Relaxed structures: amorphous Zn0.6B0.4O1.2 on 4H-SiC

The learned potential PET-MAD made the insulator by melting and quenching. DFT then relaxed each cell, the stacks only partly.

A periodic stack with two interfaces, and hydrogen caps where the channel is cut (B24C120H24O84Si120Zn36), relaxed in r2SCAN:
408
Lattice="9.2284 5.328 0 -9.2284 5.328 0 0 0 47.9974" pbc="T T T"
Si 0 0.002 0.029
Si -4.618 2.668 0.035
Si 4.678 2.708 -0.003
Si -0.035 5.324 0.037
Si 6.152 5.283 0.029
Si -3.026 5.324 0.115
C 0.012 1.783 0.592
C -7.665 4.44 0.562
C -4.58 4.445 0.648
C 1.529 4.45 0.586
C -6.111 7.117 0.574
C -3.052 7.109 0.634
C 0.017 7.103 0.619
C 3.072 7.1 0.61
C 6.152 7.078 0.601
C -1.525 4.398 0.68
C 4.604 4.449 0.661
C -1.52 9.765 0.651
Si 0.001 1.779 2.503
Si -7.684 4.436 2.488
Si -4.61 4.442 2.528
Si -1.534 4.426 2.544
Si 1.537 4.442 2.499
Si 4.609 4.442 2.527
Si -6.142 7.106 2.491
Si -3.074 7.108 2.523
Si 0.006 7.106 2.509
Si 3.071 7.1 2.505
Si 6.153 7.096 2.509
Si -1.534 9.765 2.523
C -1.538 0.888 3.142
C 1.538 0.888 3.142
C -6.152 3.552 3.142
C -3.076 3.552 3.142
C 0 3.552 3.142
C 3.076 3.552 3.142
C 6.152 3.552 3.142
C -4.614 6.216 3.142
C -1.538 6.216 3.142
C 1.538 6.216 3.142
C 4.614 6.216 3.142
C 0 8.88 3.142
Si -1.538 0.888 5.036
Si 1.538 0.888 5.036
Si -6.152 3.552 5.036
Si -3.076 3.552 5.036
Si 0 3.552 5.036
Si 3.076 3.552 5.036
Si 6.152 3.552 5.036
Si -4.614 6.216 5.036
Si -1.538 6.216 5.036
Si 1.538 6.216 5.036
Si 4.614 6.216 5.036
Si 0 8.88 5.036
C -3.076 1.776 5.666
C 0 1.776 5.666
C 3.076 1.776 5.666
C -7.69 4.44 5.666
C -4.614 4.44 5.666
C -1.538 4.44 5.666
C 1.538 4.44 5.666
C 4.614 4.44 5.666
C 7.69 4.44 5.666
C -3.076 7.104 5.666
C 0 7.104 5.666
C 3.076 7.104 5.666
Si -3.076 1.776 7.554
Si 0 1.776 7.554
Si 3.076 1.776 7.554
Si -7.69 4.44 7.554
Si -4.614 4.44 7.554
Si -1.538 4.44 7.554
Si 1.538 4.44 7.554
Si 4.614 4.44 7.554
Si 7.69 4.44 7.554
Si -3.076 7.104 7.554
Si 0 7.104 7.554
Si 3.076 7.104 7.554
C 0 0 8.178
C -4.614 2.664 8.178
C -1.538 2.664 8.178
C 1.538 2.664 8.178
C 4.614 2.664 8.178
C -6.152 5.328 8.178
C -3.076 5.328 8.178
C 0 5.328 8.178
C 3.076 5.328 8.178
C 6.152 5.328 8.178
C -1.538 7.992 8.178
C 1.538 7.992 8.178
Si 0 0 10.071
Si -4.614 2.664 10.071
Si -1.538 2.664 10.071
Si 1.538 2.664 10.071
Si 4.614 2.664 10.071
Si -6.152 5.328 10.071
Si -3.076 5.328 10.071
Si 0 5.328 10.071
Si 3.076 5.328 10.071
Si 6.152 5.328 10.071
Si -1.538 7.992 10.071
Si 1.538 7.992 10.071
C -3.076 1.776 10.702
C 0 1.776 10.702
C 3.076 1.776 10.702
C -7.69 4.44 10.702
C -4.614 4.44 10.702
C -1.538 4.44 10.702
C 1.538 4.44 10.702
C 4.614 4.44 10.702
C 7.69 4.44 10.702
C -3.076 7.104 10.702
C 0 7.104 10.702
C 3.076 7.104 10.702
H -3.076 1.776 11.772
H 0 1.776 11.772
H 3.076 1.776 11.772
H -7.69 4.44 11.772
H -4.614 4.44 11.772
H -1.538 4.44 11.772
H 1.538 4.44 11.772
H 4.614 4.44 11.772
H 7.69 4.44 11.772
H -3.076 7.104 11.772
H 0 7.104 11.772
H 3.076 7.104 11.772
H -3.076 1.776 15.632
H 0 1.776 15.632
H 3.076 1.776 15.632
H -7.69 4.44 15.632
H -4.614 4.44 15.632
H -1.538 4.44 15.632
H 1.538 4.44 15.632
H 4.614 4.44 15.632
H 7.69 4.44 15.632
H -3.076 7.104 15.632
H 0 7.104 15.632
H 3.076 7.104 15.632
C -3.076 1.776 16.702
C 0 1.776 16.702
C 3.076 1.776 16.702
C -7.69 4.44 16.702
C -4.614 4.44 16.702
C -1.538 4.44 16.702
C 1.538 4.44 16.702
C 4.614 4.44 16.702
C 7.69 4.44 16.702
C -3.076 7.104 16.702
C 0 7.104 16.702
C 3.076 7.104 16.702
Si 0 0 17.333
Si -4.614 2.664 17.333
Si -1.538 2.664 17.333
Si 1.538 2.664 17.333
Si 4.614 2.664 17.333
Si -6.152 5.328 17.333
Si -3.076 5.328 17.333
Si 0 5.328 17.333
Si 3.076 5.328 17.333
Si 6.152 5.328 17.333
Si -1.538 7.992 17.333
Si 1.538 7.992 17.333
C 0 0 19.227
C -4.614 2.664 19.227
C -1.538 2.664 19.227
C 1.538 2.664 19.227
C 4.614 2.664 19.227
C -6.152 5.328 19.227
C -3.076 5.328 19.227
C 0 5.328 19.227
C 3.076 5.328 19.227
C 6.152 5.328 19.227
C -1.538 7.992 19.227
C 1.538 7.992 19.227
Si -3.076 1.776 19.85
Si 0 1.776 19.85
Si 3.076 1.776 19.85
Si -7.69 4.44 19.85
Si -4.614 4.44 19.85
Si -1.538 4.44 19.85
Si 1.538 4.44 19.85
Si 4.614 4.44 19.85
Si 7.69 4.44 19.85
Si -3.076 7.104 19.85
Si 0 7.104 19.85
Si 3.076 7.104 19.85
C -3.076 1.776 21.738
C 0 1.776 21.738
C 3.076 1.776 21.738
C -7.69 4.44 21.738
C -4.614 4.44 21.738
C -1.538 4.44 21.738
C 1.538 4.44 21.738
C 4.614 4.44 21.738
C 7.69 4.44 21.738
C -3.076 7.104 21.738
C 0 7.104 21.738
C 3.076 7.104 21.738
Si -1.538 0.888 22.369
Si 1.538 0.888 22.369
Si -6.152 3.552 22.369
Si -3.076 3.552 22.369
Si 0 3.552 22.369
Si 3.076 3.552 22.369
Si 6.152 3.552 22.369
Si -4.614 6.216 22.369
Si -1.538 6.216 22.369
Si 1.538 6.216 22.369
Si 4.614 6.216 22.369
Si 0 8.88 22.369
C -1.538 0.888 24.262
C 1.538 0.888 24.262
C -6.152 3.552 24.262
C -3.076 3.552 24.262
C 0 3.552 24.262
C 3.076 3.552 24.262
C 6.152 3.552 24.262
C -4.614 6.216 24.262
C -1.538 6.216 24.262
C 1.538 6.216 24.262
C 4.614 6.216 24.262
C 0 8.88 24.262
Si -3.076 1.778 24.905
Si 0.006 1.78 24.909
Si 3.076 1.778 24.908
Si -4.62 4.435 24.903
Si -1.543 4.441 24.892
Si 1.53 4.441 24.853
Si 4.62 4.429 24.911
Si 7.69 4.443 24.901
Si -3.082 7.103 24.914
Si -0.003 7.103 24.875
Si 3.076 7.101 24.881
Si 1.528 9.769 24.883
C 1.513 4.454 26.713
C -0.008 7.102 26.739
C 0.012 1.8 26.828
C 3.063 1.79 26.825
C -4.649 4.429 26.79
C -1.555 4.442 26.762
C 4.611 4.413 26.842
C 7.681 4.449 26.796
C -3.091 7.099 26.812
C 3.066 7.087 26.765
C 6.149 7.104 26.805
C 1.502 9.775 26.751
Si 3.039 5.302 27.309
Si -0.013 0.015 27.441
Si -1.545 2.689 27.433
Si 1.543 2.734 27.387
Si -6.198 5.318 27.386
Si -3.105 5.308 27.441
Si -0.024 5.336 27.354
Si 6.154 5.332 27.426
Si -1.533 7.981 27.388
Si 1.518 7.998 27.353
Si 4.598 7.979 27.416
Si -4.612 7.943 27.518
O 2.919 5.12 28.986
O -3.147 5.244 29.033
O -6.34 5.292 29.007
O 0.051 5.323 28.997
O -1.392 8.004 29.009
O 1.536 8.019 28.979
O -0.074 0.111 29.1
O -1.518 2.808 29.054
O 1.634 3.04 29.098
O 6.17 5.336 29.096
O 4.497 7.858 29.061
O -4.663 7.855 29.176
B 2.054 4.27 29.693
Zn -6.165 3.56 29.878
Zn 4.597 6.106 29.914
Zn 0.195 7.059 29.947
Zn -1.538 9.689 29.936
Zn -1.623 4.708 29.953
Zn 1.675 1.109 30.075
B -4.686 7.186 30.407
Zn -1.214 1.783 30.573
O 1.858 4.569 31.009
O -5.851 6.84 31.045
O -3.528 6.939 31.107
O -1.182 6.534 31.294
B -2.254 7.402 31.268
O 0.3 1.095 31.529
O 1.682 6.948 31.507
O 3.879 5.908 31.638
O -2.092 8.763 31.584
O -1.036 3.773 31.669
O -2.818 2.27 31.841
O -6.598 3.809 31.755
B 2.5 5.686 31.857
B 1.841 8.13 32.278
B -2.095 3.275 32.394
Zn 0.216 5.094 32.39
Zn -6.078 5.6 32.542
B 0.334 0.763 32.865
Zn 4.889 7.012 32.942
Zn 6.125 3.903 33.197
O 2.113 5.337 33.234
O 8.365 5.683 33.436
O 1.213 8.223 33.471
O -7.742 6.129 33.583
O -2.373 3.705 33.676
O 4.552 2.801 33.866
O 5.38 5.46 34.034
O -0.881 5.588 33.974
O -4.949 5.724 34.119
Zn -0.472 7.506 34.103
Zn 3.607 4.452 34.324
B -1.715 4.63 34.436
B -5.137 7.03 34.548
O 3.923 7.905 34.46
O -1.59 9.005 34.493
B 8.25 4.901 34.572
Zn 2.214 6.916 34.864
Zn -5.426 4.271 35.453
Zn 1.539 0.901 35.589
Zn 5.012 6.633 35.599
O 3.29 1.916 35.651
O -1.868 4.516 35.813
O 8.795 5.308 35.773
O 3.331 5.592 35.904
O 0.424 7.212 35.907
O -2.66 2.275 36.322
B -2.926 3.635 36.36
O -7.051 4.58 36.634
Zn -0.633 5.854 36.663
Zn 0.321 8.935 36.707
O -4.029 4.197 36.776
O 0.675 2.271 36.866
Zn -1.045 1.458 37.035
B 1.224 3.323 37.538
Zn -5.701 7.131 37.562
O 0.388 4.433 37.778
Zn 3.209 5.232 37.807
O -2.104 9.201 37.771
O 2.509 3.458 37.912
B 5.83 3.386 38.036
B -7.189 4.73 38.143
O -3.847 7.484 38.124
B 6.567 5.073 38.314
O 5.215 4.637 38.372
O 0.615 9.732 38.426
O -1.199 5.842 38.543
O -6.794 6.037 38.624
O 2.988 6.844 38.614
O 7.224 6.125 38.755
B -0.201 4.977 38.944
O -6.313 3.834 38.955
B 3.546 7.949 39.05
Zn -2.698 6.573 39.524
O -4.447 2.665 39.744
Zn -0.596 9.477 39.829
B -3.625 3.693 40.128
O -3.89 5.05 40.052
O 0.154 4.649 40.18
Zn -5.875 5.326 40.186
O -1.788 8.068 40.4
O -2.429 3.281 40.698
Zn -2.179 1.378 40.885
Zn -1.331 4.747 41.252
O 8.339 5.333 41.433
O -6.62 5.366 41.905
Zn -1.313 7.811 42.172
O -2.207 6.05 42.314
Zn -8.44 5.127 42.419
O 5.97 6.343 42.528
Zn -5.469 6.359 42.981
Zn 7.131 4.901 43.234
O -0.357 8.815 43.409
B -2.638 5.614 43.547
B 5.314 7.071 43.487
O 4.002 7.112 43.705
O -3.948 5.388 43.813
O 3.122 2.472 43.947
O -8.281 5.715 44.297
O -3.069 2.547 44.396
O 6.041 3.789 44.373
O -1.593 5.4 44.433
O -1.269 1.053 44.603
B -0.096 0.512 45.123
B -2.038 2.074 45.148
Zn -0.084 8.288 45.211
Zn 3.161 3.767 45.264
Zn -6.831 6.583 45.256
Zn -4.35 4.323 45.386
Zn 3.157 7.104 45.381
B 5.846 3.883 45.683
B -1.573 5.354 45.791
O -1.656 2.647 46.331
O 1.647 2.706 46.336
O 4.9 2.97 46.344
O -5.877 5.325 46.328
O 3.09 5.349 46.316
O 1.53 7.891 46.262
O -4.713 2.758 46.421
O 6.14 5.066 46.396
O -2.811 5.265 46.44
O -0.356 5.34 46.401
O 9.178 5.325 46.381
O -1.555 8.003 46.375
Si 1.544 7.974 47.926
Si -1.551 2.637 47.989
Si 1.563 2.675 47.954
Si -6.09 5.329 47.958
Si 3.079 5.33 47.973
Si -1.511 7.995 47.99

A periodic stack with two interfaces, and hydrogen caps where the channel is cut (B24C120H24O84Si120Zn36), relaxed in r2SCAN:
408
Lattice="9.2284 5.328 0 -9.2284 5.328 0 0 0 47.9479" pbc="T T T"
Si -4.608 2.723 0.034
Si -3.113 5.298 0.027
Si -4.605 7.971 0.037
Si 1.532 7.973 0.028
Si 1.551 2.674 0.073
Si -6.176 5.346 0.05
Si 3.108 5.332 0.088
C -1.535 4.423 0.537
C 7.655 4.443 0.544
C -0.006 1.765 0.614
C 1.548 4.463 0.642
C -3.069 7.076 0.621
C 0.002 7.084 0.616
C 3.096 7.118 0.63
C 6.139 7.105 0.598
C 1.511 9.763 0.611
C 3.079 1.779 0.671
C 4.608 4.416 0.67
C -4.638 4.459 0.689
Si -3.075 1.775 2.505
Si -0.004 1.769 2.504
Si -4.619 4.445 2.545
Si -1.534 4.437 2.483
Si 1.539 4.448 2.525
Si 4.615 4.433 2.539
Si 7.684 4.442 2.479
Si -6.15 7.103 2.537
Si -3.073 7.096 2.511
Si -0.001 7.096 2.503
Si 3.081 7.109 2.525
Si 1.529 9.768 2.509
C -1.538 0.888 3.142
C 1.538 0.888 3.142
C -6.152 3.552 3.142
C -3.076 3.552 3.142
C 0 3.552 3.142
C 3.076 3.552 3.142
C 6.152 3.552 3.142
C -4.614 6.216 3.142
C -1.538 6.216 3.142
C 1.538 6.216 3.142
C 4.614 6.216 3.142
C 0 8.88 3.142
Si -1.538 0.888 5.036
Si 1.538 0.888 5.036
Si -6.152 3.552 5.036
Si -3.076 3.552 5.036
Si 0 3.552 5.036
Si 3.076 3.552 5.036
Si 6.152 3.552 5.036
Si -4.614 6.216 5.036
Si -1.538 6.216 5.036
Si 1.538 6.216 5.036
Si 4.614 6.216 5.036
Si 0 8.88 5.036
C -3.076 1.776 5.666
C 0 1.776 5.666
C 3.076 1.776 5.666
C -7.69 4.44 5.666
C -4.614 4.44 5.666
C -1.538 4.44 5.666
C 1.538 4.44 5.666
C 4.614 4.44 5.666
C 7.69 4.44 5.666
C -3.076 7.104 5.666
C 0 7.104 5.666
C 3.076 7.104 5.666
Si -3.076 1.776 7.554
Si 0 1.776 7.554
Si 3.076 1.776 7.554
Si -7.69 4.44 7.554
Si -4.614 4.44 7.554
Si -1.538 4.44 7.554
Si 1.538 4.44 7.554
Si 4.614 4.44 7.554
Si 7.69 4.44 7.554
Si -3.076 7.104 7.554
Si 0 7.104 7.554
Si 3.076 7.104 7.554
C 0 0 8.178
C -4.614 2.664 8.178
C -1.538 2.664 8.178
C 1.538 2.664 8.178
C 4.614 2.664 8.178
C -6.152 5.328 8.178
C -3.076 5.328 8.178
C 0 5.328 8.178
C 3.076 5.328 8.178
C 6.152 5.328 8.178
C -1.538 7.992 8.178
C 1.538 7.992 8.178
Si 0 0 10.071
Si -4.614 2.664 10.071
Si -1.538 2.664 10.071
Si 1.538 2.664 10.071
Si 4.614 2.664 10.071
Si -6.152 5.328 10.071
Si -3.076 5.328 10.071
Si 0 5.328 10.071
Si 3.076 5.328 10.071
Si 6.152 5.328 10.071
Si -1.538 7.992 10.071
Si 1.538 7.992 10.071
C -3.076 1.776 10.702
C 0 1.776 10.702
C 3.076 1.776 10.702
C -7.69 4.44 10.702
C -4.614 4.44 10.702
C -1.538 4.44 10.702
C 1.538 4.44 10.702
C 4.614 4.44 10.702
C 7.69 4.44 10.702
C -3.076 7.104 10.702
C 0 7.104 10.702
C 3.076 7.104 10.702
H -3.076 1.776 11.772
H 0 1.776 11.772
H 3.076 1.776 11.772
H -7.69 4.44 11.772
H -4.614 4.44 11.772
H -1.538 4.44 11.772
H 1.538 4.44 11.772
H 4.614 4.44 11.772
H 7.69 4.44 11.772
H -3.076 7.104 11.772
H 0 7.104 11.772
H 3.076 7.104 11.772
H -3.076 1.776 15.632
H 0 1.776 15.632
H 3.076 1.776 15.632
H -7.69 4.44 15.632
H -4.614 4.44 15.632
H -1.538 4.44 15.632
H 1.538 4.44 15.632
H 4.614 4.44 15.632
H 7.69 4.44 15.632
H -3.076 7.104 15.632
H 0 7.104 15.632
H 3.076 7.104 15.632
C -3.076 1.776 16.702
C 0 1.776 16.702
C 3.076 1.776 16.702
C -7.69 4.44 16.702
C -4.614 4.44 16.702
C -1.538 4.44 16.702
C 1.538 4.44 16.702
C 4.614 4.44 16.702
C 7.69 4.44 16.702
C -3.076 7.104 16.702
C 0 7.104 16.702
C 3.076 7.104 16.702
Si 0 0 17.333
Si -4.614 2.664 17.333
Si -1.538 2.664 17.333
Si 1.538 2.664 17.333
Si 4.614 2.664 17.333
Si -6.152 5.328 17.333
Si -3.076 5.328 17.333
Si 0 5.328 17.333
Si 3.076 5.328 17.333
Si 6.152 5.328 17.333
Si -1.538 7.992 17.333
Si 1.538 7.992 17.333
C 0 0 19.227
C -4.614 2.664 19.227
C -1.538 2.664 19.227
C 1.538 2.664 19.227
C 4.614 2.664 19.227
C -6.152 5.328 19.227
C -3.076 5.328 19.227
C 0 5.328 19.227
C 3.076 5.328 19.227
C 6.152 5.328 19.227
C -1.538 7.992 19.227
C 1.538 7.992 19.227
Si -3.076 1.776 19.85
Si 0 1.776 19.85
Si 3.076 1.776 19.85
Si -7.69 4.44 19.85
Si -4.614 4.44 19.85
Si -1.538 4.44 19.85
Si 1.538 4.44 19.85
Si 4.614 4.44 19.85
Si 7.69 4.44 19.85
Si -3.076 7.104 19.85
Si 0 7.104 19.85
Si 3.076 7.104 19.85
C -3.076 1.776 21.738
C 0 1.776 21.738
C 3.076 1.776 21.738
C -7.69 4.44 21.738
C -4.614 4.44 21.738
C -1.538 4.44 21.738
C 1.538 4.44 21.738
C 4.614 4.44 21.738
C 7.69 4.44 21.738
C -3.076 7.104 21.738
C 0 7.104 21.738
C 3.076 7.104 21.738
Si -1.538 0.888 22.369
Si 1.538 0.888 22.369
Si -6.152 3.552 22.369
Si -3.076 3.552 22.369
Si 0 3.552 22.369
Si 3.076 3.552 22.369
Si 6.152 3.552 22.369
Si -4.614 6.216 22.369
Si -1.538 6.216 22.369
Si 1.538 6.216 22.369
Si 4.614 6.216 22.369
Si 0 8.88 22.369
C -1.538 0.888 24.262
C 1.538 0.888 24.262
C -6.152 3.552 24.262
C -3.076 3.552 24.262
C 0 3.552 24.262
C 3.076 3.552 24.262
C 6.152 3.552 24.262
C -4.614 6.216 24.262
C -1.538 6.216 24.262
C 1.538 6.216 24.262
C 4.614 6.216 24.262
C 0 8.88 24.262
Si 3.08 7.105 24.843
Si 0.008 1.78 24.905
Si 3.078 1.78 24.916
Si -4.619 4.436 24.916
Si -1.545 4.44 24.887
Si 1.534 4.436 24.902
Si 4.614 4.437 24.899
Si -3.085 7.103 24.9
Si 0.011 7.109 24.859
Si 6.15 7.101 24.909
Si -1.537 9.764 24.874
Si 1.54 9.765 24.908
C 0.031 7.12 26.726
C 3.085 7.101 26.664
C -1.534 9.749 26.747
C 0.014 1.792 26.794
C 3.086 1.792 26.809
C -4.631 4.429 26.832
C 4.61 4.438 26.793
C -1.555 4.453 26.776
C 1.524 4.45 26.829
C -3.083 7.106 26.807
C 6.155 7.098 26.816
C 1.537 9.759 26.812
Si -0.028 5.369 27.33
Si 3.083 5.374 27.334
Si -1.507 7.976 27.292
Si -1.532 2.68 27.403
Si -3.104 5.324 27.438
Si 6.165 5.3 27.407
Si 9.212 5.325 27.388
Si 4.573 7.95 27.413
Si 1.597 7.962 27.387
Si 1.554 2.671 27.481
Si 4.618 2.68 27.486
Si -6.173 5.343 27.452
O -1.528 2.764 29.04
O 6.296 5.183 29.021
O 9.114 5.382 29
O -0.266 5.599 28.984
O 3.087 5.572 28.98
O 1.829 7.693 28.99
O 4.282 7.736 29.013
O -1.383 7.805 28.984
O 1.654 2.705 29.145
O -3.109 5.341 29.094
O -6.242 5.444 29.085
O 4.651 2.742 29.152
B 3.076 7.059 29.486
B -0.886 6.672 29.63
Zn 1.336 0.857 29.954
Zn -1.688 1.093 29.998
Zn 3.148 3.819 29.991
Zn -1.688 4.378 30.108
Zn -4.674 5.82 30.185
Zn -2.531 9.012 30.168
O -1.143 6.48 30.929
O 3.063 7.004 30.923
O 6.072 6.424 31.374
O -0.748 9.252 31.369
O -0.264 0.984 31.465
O -5.001 4.274 31.472
O 2.726 4.747 31.726
O -2.099 3.765 31.819
B 2.513 6.104 31.769
Zn -3.949 2.742 31.912
O 5.776 4.1 31.878
O -6.951 5.535 31.903
O -5.117 7.057 31.886
B -0.392 10.375 32.009
B -6.171 4.35 32.131
B 5.604 5.434 32.148
Zn -0.189 7.516 32.138
B -6.402 6.779 32.256
O 1.677 6.567 32.792
O 2.005 2.326 32.877
B -2.433 4.249 33.038
Zn -3.988 8.063 33.107
O 2.617 8.816 33.06
Zn 0.171 1.801 33.33
O 4.947 5.883 33.299
O -0.186 10.42 33.397
O -1.838 5.452 33.481
Zn 2.582 4.062 33.592
B 1.879 7.763 33.701
O -3.35 3.56 33.78
O 0.385 8.152 33.866
B -0.134 9.373 34.348
O -0.799 2.693 34.629
B 4.991 5.353 34.587
B -2.168 6.201 34.618
O -3.093 7.191 34.559
O 4.51 4.037 34.704
O 2.439 7.407 34.95
Zn -0.374 4.449 34.989
Zn -2.614 2.375 35.189
O 1.576 4.643 35.236
O -0.596 9.584 35.54
O 2.085 2.351 35.599
O 5.48 6.121 35.577
O -1.428 5.889 35.719
Zn 3.557 8.506 35.983
B 1.904 3.553 36.126
O -5.032 4.869 36.098
Zn -3.856 8.114 36.145
Zn -6.421 6.171 36.466
Zn 1.818 6.372 36.528
O -2.713 2.805 37.154
Zn 0.023 9.065 37.237
O 2.001 3.956 37.436
O -7.635 4.945 37.447
Zn -3.852 5.443 37.422
O -4.929 7.139 37.476
O 3.403 7.187 37.505
O -2.339 8.091 37.474
Zn -1.136 6.503 37.643
Zn 5.229 6.512 37.64
O 0.606 7.243 37.785
B -1.92 3.534 38.009
B 6.713 4.025 38.011
O 5.414 4.535 38.041
O -2.195 4.906 38.192
Zn 3.787 3.463 38.38
O 7.812 4.754 38.363
O -0.881 2.923 38.709
B -7.559 5.206 38.781
Zn 1.085 2.964 38.928
Zn 2.649 7.799 39.153
Zn -1.526 1.13 39.302
O 1.355 1.083 39.358
O 5.751 7.001 39.541
O -7.105 4.243 39.683
O 2.648 3.776 39.968
B 5.009 6.905 40.647
O 3.643 7.032 40.744
B 3.451 3.299 40.985
Zn -6.722 5.73 41.01
O -5.457 7.291 41.01
O 7.736 5.763 41.148
O 4.009 4.164 41.909
O 5.611 6.61 41.919
B 6.833 5.996 42.127
Zn -0.235 10.042 42.157
O -5.366 4.855 42.281
O 1.118 0.726 42.358
Zn 3.408 5.929 42.451
O 0.463 8.398 42.635
Zn -4.798 6.705 42.712
B 1.577 8.034 43.228
B 1.293 1.619 43.371
Zn 5.459 4.05 43.354
O 7.126 5.407 43.371
B -5.531 4.278 43.468
O 1.942 6.718 43.486
O -3.41 7.557 43.593
O 2.595 1.936 43.71
O 2.47 9.015 43.856
O 0.171 2.119 44.021
O 4.401 5.352 44.303
O -4.504 4.398 44.389
Zn -1.26 0.944 44.974
Zn -2.961 7.186 45.349
Zn 0.088 3.425 45.435
Zn 1.634 6.276 45.351
Zn 3.092 1.916 45.507
Zn 1.579 9.694 45.533
B 4.516 5.388 45.626
B -4.199 4.182 45.701
O -1.507 2.517 46.237
O 0.193 5.236 46.216
O -0.001 10.616 46.214
O -4.541 3.014 46.338
O -3.357 5.16 46.291
O 5.75 5.396 46.289
O -1.512 7.83 46.293
O -4.572 7.944 46.348
O 1.575 7.942 46.342
O 1.619 2.739 46.411
O -6.199 5.396 46.351
O 3.292 5.436 46.355
Si -1.541 2.619 47.88
Si 0.024 5.324 47.881
Si 6.08 5.327 47.941
Si 9.205 5.325 47.88
Si -1.532 7.959 47.885
